Relaxed structures from a DFT study of these cases:
- Nb in place of one Sc atom 0.2 Å below the Al/Sc-terminated Al3Sc(111) surface
- Nb in place of one Sc atom 2.6 Å below the Al/Sc-terminated Al3Sc(111) surface
- Nb in place of one Sc atom 4.9 Å below the Al/Sc-terminated Al3Sc(111) surface

They can include metastable forms, forms that only their symmetry keeps from distorting, and reference structures, such as a clean host or a free molecule. Many lattices were held, and may come from another functional. Learned potentials proposed many of the starting structures, and made any amorphous part.

A slab (54 Al, 1 Nb and 17 Sc atoms), relaxed in rev-vdW-DF2 with the first 24 atoms held:
72
Lattice="10.0212 0 0 -5.0106 8.6786 0 0 0 25.3" pbc="T T F"
Sc 3.34 0 5.5
Al 8.351 0 5.5
Al 0.835 1.446 5.5
Al 5.846 1.446 5.5
Sc -1.67 2.893 5.5
Al 3.34 2.893 5.5
Al 0.835 4.339 5.5
Al 5.846 4.339 5.5
Al -1.67 5.786 5.5
Sc 3.34 5.786 5.5
Al -4.176 7.232 5.5
Al 0.835 7.232 5.5
Al 1.67 0 7.862
Sc 6.681 0 7.862
Al -0.835 1.446 7.862
Al 4.176 1.446 7.862
Sc 1.67 2.893 7.862
Al 6.681 2.893 7.862
Al -0.835 4.339 7.862
Al 4.175 4.339 7.862
Sc -3.34 5.786 7.862
Al 1.67 5.786 7.862
Al -0.835 7.232 7.862
Al 4.175 7.232 7.862
Sc 0 0.002 10.231
Al 7.518 1.449 10.236
Al 2.501 1.451 10.241
Al 0.007 2.893 10.246
Sc 5.01 2.892 10.226
Al -2.507 4.345 10.24
Al 2.507 4.343 10.235
Sc 0.002 5.787 10.231
Al 5.016 5.787 10.24
Al -2.505 7.231 10.239
Al 2.502 7.238 10.246
Al 0.006 8.678 10.241
Sc 3.344 0.007 12.625
Al 0.824 1.441 12.611
Al 5.851 1.441 12.594
Al 3.334 2.895 12.594
Sc 8.348 2.894 12.625
Al 0.83 4.34 12.605
Al 5.845 4.339 12.596
Al -1.669 5.789 12.604
Sc 3.343 5.784 12.625
Al -4.174 7.235 12.603
Al 0.836 7.221 12.611
Al 3.343 8.674 12.605
Al 1.693 0.001 15.011
Sc 6.684 0.004 14.954
Al 4.167 1.432 14.98
Al -0.839 1.471 15.011
Sc 1.672 2.898 14.954
Al 6.708 2.891 14.979
Al -0.841 4.32 15.018
Al 4.16 4.362 14.979
Al 1.693 5.795 15.011
Sc 6.679 5.784 14.956
Al 4.161 7.217 15.018
Al -0.846 7.253 15.011
Nb 5.014 2.9 17.067
Sc 0.004 0.008 17.291
Sc 0.004 5.793 17.291
Al 5.001 0.055 17.52
Al 2.558 1.465 17.519
Al 7.484 1.497 17.528
Al -0.019 2.898 17.5
Al 2.564 4.337 17.528
Al 7.483 4.298 17.51
Al 4.991 5.736 17.51
Al 2.519 7.219 17.501
Al -2.488 7.262 17.506

A slab (54 Al, 1 Nb and 17 Sc atoms), relaxed in rev-vdW-DF2 with the first 24 atoms held:
72
Lattice="10.0212 0 0 -5.0106 8.6786 0 0 0 25.3" pbc="T T F"
Sc 3.34 0 5.5
Al 8.351 0 5.5
Al 0.835 1.446 5.5
Al 5.846 1.446 5.5
Sc -1.67 2.893 5.5
Al 3.34 2.893 5.5
Al 0.835 4.339 5.5
Al 5.846 4.339 5.5
Al -1.67 5.786 5.5
Sc 3.34 5.786 5.5
Al -4.176 7.232 5.5
Al 0.835 7.232 5.5
Al 1.67 0 7.862
Sc 6.681 0 7.862
Al -0.835 1.446 7.862
Al 4.176 1.446 7.862
Sc 1.67 2.893 7.862
Al 6.681 2.893 7.862
Al -0.835 4.339 7.862
Al 4.175 4.339 7.862
Sc -3.34 5.786 7.862
Al 1.67 5.786 7.862
Al -0.835 7.232 7.862
Al 4.175 7.232 7.862
Sc 0.003 -0.001 10.246
Al 5.018 0.003 10.238
Al 7.517 1.447 10.236
Al 2.505 1.454 10.237
Al 0.007 2.892 10.238
Sc 5.014 2.899 10.243
Al 2.505 4.34 10.236
Al -2.512 4.352 10.236
Sc -0.002 5.788 10.246
Al 5.024 5.786 10.236
Al -2.507 7.229 10.232
Al 2.502 7.238 10.238
Sc 3.341 0.001 12.603
Al 8.358 0.001 12.612
Al 0.827 1.441 12.619
Al 5.843 1.451 12.615
Sc -1.671 2.895 12.611
Al 3.345 2.893 12.614
Al 0.833 4.346 12.612
Al 5.847 4.342 12.599
Al -1.678 5.787 12.6
Sc 3.342 5.786 12.611
Al -4.17 7.226 12.6
Al 0.835 7.222 12.619
Nb -3.341 5.785 14.808
Sc 1.664 2.901 14.939
Sc 1.68 8.677 14.94
Al 4.16 1.42 15.017
Al -0.849 1.477 15.014
Al 6.712 2.93 15.01
Al -0.884 4.342 15.012
Al 4.192 4.385 15.01
Al 1.703 5.789 15.014
Al -0.879 7.241 15.005
Al 4.202 7.191 15.012
Al -3.311 8.645 15.005
Sc 0.002 0.01 17.281
Sc 5.015 2.901 17.292
Sc 0.007 5.793 17.281
Al 4.984 0.005 17.456
Al 2.523 1.427 17.456
Al 7.535 1.476 17.499
Al -0.031 2.903 17.456
Al -2.527 4.393 17.458
Al 2.521 4.371 17.499
Al 5.067 5.793 17.459
Al -2.524 7.2 17.475
Al 2.529 7.211 17.458

A slab (54 Al, 1 Nb and 17 Sc atoms), relaxed in rev-vdW-DF2 with the first 24 atoms held:
72
Lattice="10.0212 0 0 -5.0106 8.6786 0 0 0 25.3" pbc="T T F"
Sc 3.34 0 5.5
Al 8.351 0 5.5
Al 0.835 1.446 5.5
Al 5.846 1.446 5.5
Sc -1.67 2.893 5.5
Al 3.34 2.893 5.5
Al 0.835 4.339 5.5
Al 5.846 4.339 5.5
Al -1.67 5.786 5.5
Sc 3.34 5.786 5.5
Al -4.176 7.232 5.5
Al 0.835 7.232 5.5
Al 1.67 0 7.862
Sc 6.681 0 7.862
Al -0.835 1.446 7.862
Al 4.176 1.446 7.862
Sc 1.67 2.893 7.862
Al 6.681 2.893 7.862
Al -0.835 4.339 7.862
Al 4.175 4.339 7.862
Sc -3.34 5.786 7.862
Al 1.67 5.786 7.862
Al -0.835 7.232 7.862
Al 4.175 7.232 7.862
Al 5.006 0.002 10.248
Sc 10.018 0.001 10.232
Al 2.509 1.443 10.249
Al 7.513 1.444 10.235
Al 0.017 2.895 10.241
Sc 5.015 2.9 10.228
Al 2.504 4.335 10.235
Al 7.505 4.356 10.242
Sc 0.003 5.783 10.232
Al 5.029 5.785 10.242
Al -2.499 7.244 10.246
Al 2.498 7.248 10.241
Nb 3.342 0.002 12.597
Al 8.35 -0.001 12.595
Al 0.85 1.43 12.6
Al 5.827 1.438 12.594
Sc -1.669 2.896 12.596
Al 3.343 2.873 12.594
Al 0.835 4.338 12.595
Al 5.84 4.33 12.601
Al -1.668 5.809 12.593
Sc 3.343 5.788 12.597
Al -4.157 7.246 12.592
Al 0.814 7.237 12.6
Sc 6.685 0.003 14.924
Sc 1.671 2.898 14.924
Sc -3.341 5.785 14.929
Al 1.708 0.004 14.968
Al 4.162 1.422 14.97
Al -0.845 1.466 14.977
Al 6.706 2.895 14.978
Al -0.84 4.32 14.986
Al 4.166 4.362 14.978
Al 1.693 5.786 14.977
Al 4.162 7.218 14.986
Al -0.85 7.267 14.969
Sc 0.011 0.008 17.245
Sc 5.011 2.893 17.245
Sc 0.002 5.799 17.244
Al 4.987 0.003 17.448
Al 2.52 1.427 17.448
Al 7.533 1.468 17.495
Al -0.014 2.903 17.46
Al -2.49 4.326 17.46
Al 2.516 4.365 17.495
Al 4.992 5.792 17.46
Al 2.522 7.225 17.461
Al -2.484 7.267 17.487
